Relaxed surfaces of La2Au6Sn (P-3m1)

Miller indices refer to the conventional cell with roughly a = 6.6 Å, c = 5.6 Å. A slab's termination, or an adsorbate's site, needn't be the most stable one. Unless it was free, the lattice is the bulk crystal's, which may come from another functional.

A (10-10) slab with CO2H added as an adsorbate (48 Au, 1 C, 1 H, 16 La, 2 O and 8 Sn atoms), relaxed in r2SCAN with the first 38 atoms held:
76
Lattice="11.2398 0 0 0 12.9465 0 0 0 26.852" pbc="T T F"
Sn 5.6 0 6.562
Sn 11.22 0 6.562
Au 4.047 1.852 7.764
Au 9.666 1.852 7.764
Au 4 5.014 7.751
Au 9.62 5.014 7.751
Au 4 7.932 7.751
Au 9.62 7.932 7.751
Au 4.047 11.095 7.764
Au 9.666 11.095 7.764
Au 1.88 0 8.525
Au 7.499 0 8.525
La 1.032 3.324 8.51
La 6.652 3.324 8.51
Au 1.622 6.473 8.508
Au 7.242 6.473 8.508
La 1.032 9.622 8.51
La 6.652 9.622 8.51
Au 3.788 3.294 10.105
Au 9.408 3.294 10.105
Au 3.788 9.653 10.105
Au 9.408 9.653 10.105
La 4.726 0 10.344
La 10.346 0 10.344
La 4.632 6.473 10.343
La 10.252 6.473 10.343
Au 1.866 1.414 11.067
Au 7.486 1.414 11.067
Au 1.805 5.062 11.13
Au 7.425 5.062 11.13
Au 1.805 7.884 11.13
Au 7.425 7.884 11.13
Au 1.866 11.533 11.067
Au 7.486 11.533 11.067
Sn 0 3.191 12.176
Sn 5.62 3.191 12.176
Sn 0 9.755 12.176
Sn 5.62 9.755 12.176
Au 9.391 1.368 13.234
Au 3.808 5.054 13.198
Au 9.449 5.071 13.233
Au 3.82 7.903 13.235
Au 9.419 7.915 13.177
Au 3.765 1.39 13.263
Au 3.756 11.506 13.307
Au 9.322 11.469 13.358
La 0.988 6.467 14.005
La 6.591 6.455 14.014
La 0.887 12.94 13.998
La 6.504 12.925 13.994
Au 1.838 3.268 14.21
Au 7.483 3.259 14.185
Au 1.857 9.643 14.315
Au 7.365 9.55 14.391
Au 9.399 6.56 15.727
Au 3.726 0.01 15.824
Au 9.406 0.096 15.824
La 4.58 3.313 15.831
La 10.208 3.36 15.837
Au 3.924 6.451 15.781
La 10.211 9.602 15.832
La 4.598 9.611 16.105
Au 7.231 11.298 16.534
Au 1.584 1.92 16.607
Au 7.209 1.912 16.588
Au 1.645 4.933 16.625
Au 7.257 4.889 16.623
Au 1.508 7.824 16.607
Au 1.533 11.177 16.572
Au 7.217 7.844 16.838
Sn 0.023 0.082 17.815
Sn 5.606 0.114 17.794
C 5.869 8.265 18.419
O 4.838 8.958 18.395
H 6.932 7.163 19.495
O 6.147 7.716 19.603

A (10-10) slab with CO2H added as an adsorbate (48 Au, 1 C, 1 H, 16 La, 2 O and 8 Sn atoms), relaxed in r2SCAN with the first 38 atoms held:
76
Lattice="11.2398 0 0 0 12.9465 0 0 0 26.852" pbc="T T F"
Sn 5.6 0 6.562
Sn 11.22 0 6.562
Au 4.047 1.852 7.764
Au 9.666 1.852 7.764
Au 4 5.014 7.751
Au 9.62 5.014 7.751
Au 4 7.932 7.751
Au 9.62 7.932 7.751
Au 4.047 11.095 7.764
Au 9.666 11.095 7.764
Au 1.88 0 8.525
Au 7.499 0 8.525
La 1.032 3.324 8.51
La 6.652 3.324 8.51
Au 1.622 6.473 8.508
Au 7.242 6.473 8.508
La 1.032 9.622 8.51
La 6.652 9.622 8.51
Au 3.788 3.294 10.105
Au 9.408 3.294 10.105
Au 3.788 9.653 10.105
Au 9.408 9.653 10.105
La 4.726 0 10.344
La 10.346 0 10.344
La 4.632 6.473 10.343
La 10.252 6.473 10.343
Au 1.866 1.414 11.067
Au 7.486 1.414 11.067
Au 1.805 5.062 11.13
Au 7.425 5.062 11.13
Au 1.805 7.884 11.13
Au 7.425 7.884 11.13
Au 1.866 11.533 11.067
Au 7.486 11.533 11.067
Sn 0 3.191 12.176
Sn 5.62 3.191 12.176
Sn 0 9.755 12.176
Sn 5.62 9.755 12.176
Au 3.823 1.238 13.209
Au 9.376 5.082 13.234
Au 3.852 5.175 13.219
Au 9.445 7.908 13.203
Au 9.403 11.532 13.204
Au 9.338 1.423 13.338
Au 3.668 8.175 13.405
Au 3.638 11.269 13.493
La 0.951 6.462 13.901
La 0.858 12.925 13.9
La 6.533 6.633 14.014
La 6.477 12.798 14.025
Au 1.958 3.206 14.1
Au 7.402 3.302 14.272
Au 7.597 9.673 14.305
Au 1.475 9.696 14.656
Au 3.756 0.069 15.823
La 4.65 3.267 15.811
La 10.169 3.421 15.785
Au 3.898 6.49 15.802
Au 9.544 6.605 15.823
Au 9.187 12.583 15.789
Au 7.282 1.719 16.528
Au 1.515 1.855 16.515
Au 7.18 5.118 16.536
Au 1.259 7.439 16.548
La 10.218 9.637 16.526
Au 1.717 4.714 16.558
La 3.9 9.572 16.599
Au 1.329 11.778 16.593
Au 7.051 7.977 16.676
Au 6.826 10.816 16.65
Sn 10.756 0.501 17.812
Sn 5.637 12.923 17.786
O 2.526 9.547 18.547
O 0.282 9.475 18.574
C 1.407 9.51 19.129
H 1.424 9.508 20.228

A (10-10) slab (48 Au, 16 La and 8 Sn atoms), relaxed in r2SCAN with the first 38 atoms held:
72
Lattice="11.2398 0 0 0 12.9465 0 0 0 26.852" pbc="T T F"
Sn 5.6 0 6.562
Sn 11.22 0 6.562
Au 4.047 1.852 7.764
Au 9.666 1.852 7.764
Au 4 5.014 7.751
Au 9.62 5.014 7.751
Au 4 7.932 7.751
Au 9.62 7.932 7.751
Au 4.047 11.095 7.764
Au 9.666 11.095 7.764
Au 1.88 0 8.525
Au 7.499 0 8.525
La 1.032 3.324 8.51
La 6.652 3.324 8.51
Au 1.622 6.473 8.508
Au 7.242 6.473 8.508
La 1.032 9.622 8.51
La 6.652 9.622 8.51
Au 3.788 3.294 10.105
Au 9.408 3.294 10.105
Au 3.788 9.653 10.105
Au 9.408 9.653 10.105
La 4.726 0 10.344
La 10.346 0 10.344
La 4.632 6.473 10.343
La 10.252 6.473 10.343
Au 1.866 1.414 11.067
Au 7.486 1.414 11.067
Au 1.805 5.062 11.13
Au 7.425 5.062 11.13
Au 1.805 7.884 11.13
Au 7.425 7.884 11.13
Au 1.866 11.533 11.067
Au 7.486 11.533 11.067
Sn 0 3.191 12.176
Sn 5.62 3.191 12.176
Sn 0 9.755 12.176
Sn 5.62 9.755 12.176
Au 3.824 5.064 13.228
Au 9.442 5.062 13.229
Au 3.821 7.884 13.227
Au 9.443 7.883 13.228
Au 3.766 1.408 13.293
Au 9.383 1.411 13.294
Au 3.765 11.536 13.296
Au 9.381 11.535 13.296
La 0.899 -0.001 14.007
La 6.521 -0.001 14.009
La 0.998 6.471 14.026
La 6.618 6.473 14.027
Au 1.837 3.295 14.232
Au 7.453 3.296 14.237
Au 7.45 9.648 14.237
Au 1.836 9.653 14.237
La 4.594 3.326 15.847
La 10.216 3.322 15.842
La 10.218 9.624 15.842
Au 3.738 0.005 15.852
Au 3.993 6.472 15.851
Au 9.626 6.471 15.857
La 4.591 9.616 15.851
Au 9.357 12.942 15.851
Au 1.593 1.884 16.588
Au 7.209 1.878 16.586
Au 1.633 5 16.621
Au 7.257 5.008 16.617
Au 1.632 7.937 16.616
Au 7.263 7.942 16.617
Au 1.591 11.075 16.585
Au 7.21 11.061 16.59
Sn 0.061 0.007 17.768
Sn 5.682 12.943 17.768
